Relaxed crystal structures

Sn2TeSe (Pmn21), relaxed in r2SCAN+rVV10:
{"group": "Pmn2_1", "cell": {"a": 4.28, "b": 11.865, "c": 4.704}, "sites": [["Sn", "2a", 0, 0.875, 0.1], ["Se", "2a", 0, 0.1011, -0.0184], ["Sn", "2a", 0, 0.3598, 0.3926], ["Te", "2a", 0, 0.6081, 0.4649]]}

Sn2TeSe (P21/m), relaxed in r2SCAN+rVV10:
{"group": "P2_1/m", "cell": {"a": 4.578, "b": 4.322, "c": 12.258, "beta": 99.26}, "sites": [["Sn", "2e", 0.7812, 0.25, 0.1389], ["Te", "2e", 0.3084, 0.75, 0.1424], ["Se", "2e", 0.9143, 0.25, 0.3695], ["Sn", "2e", 0.3095, 0.75, 0.3921]]}

Sn2TeSe (Ama2), relaxed in r2SCAN+rVV10:
{"group": "Ama2", "cell": {"a": 4.348, "b": 24.561, "c": 4.53}, "sites": [["Sn", "4b", 0.25, 0.3212, 0.7], ["Te", "4b", 0.25, 0.1808, 0.7274], ["Se", "4b", 0.25, 0.4333, 0.7311], ["Sn", "4b", 0.25, 0.0603, 0.6311]]}

Ge2TeSe (R3m), relaxed in r2SCAN+D4:
{"group": "R3m", "cell": {"a": 3.894, "c": 24.144}, "sites": [["Se", "3a", 0, 0, 0], ["Ge", "3a", 0, 0, 0.7195], ["Ge", "3a", 0, 0, 0.4648], ["Te", "3a", 0, 0, 0.1946]]}

Sn2TeSe (R3m), relaxed in r2SCAN+rVV10:
{"group": "R3m", "cell": {"a": 4.184, "c": 24.662}, "sites": [["Se", "3a", 0, 0, 0], ["Sn", "3a", 0, 0, 0.7212], ["Sn", "3a", 0, 0, 0.4782], ["Te", "3a", 0, 0, 0.2107]]}

Ge2TeSe (R-3m), relaxed in r2SCAN+rVV10:
{"group": "R-3m", "cell": {"a": 3.894, "c": 47.91}, "sites": [["Se", "6c", 0, 0, 0.6987], ["Ge", "6c", 0, 0, 0.0586], ["Ge", "6c", 0, 0, 0.4313], ["Te", "6c", 0, 0, 0.7966]]}
